Relaxed surfaces of SnO (P4/nmm)

Miller indices refer to the conventional cell with roughly a = 3.8 Å, c = 4.7 Å. A slab's termination, or an adsorbate's site, needn't be the most stable one. Unless it was free, the lattice is the bulk crystal's, which may come from another functional.

A (001) slab (6 O and 6 Sn atoms), relaxed in r2SCAN+rVV10:
12
Lattice="3.7941 0 0 0 3.7941 0 0 0 26.1064" pbc="T T F"
Sn 1.897 0 7.121
O 0 0 8.279
O 1.897 1.897 8.279
Sn 0 1.897 9.43
Sn 1.897 0 11.908
O 0 0 13.053
O 1.897 1.897 13.053
Sn 0 1.897 14.199
Sn 1.897 0 16.676
O 0 0 17.828
O 1.897 1.897 17.828
Sn 0 1.897 18.985
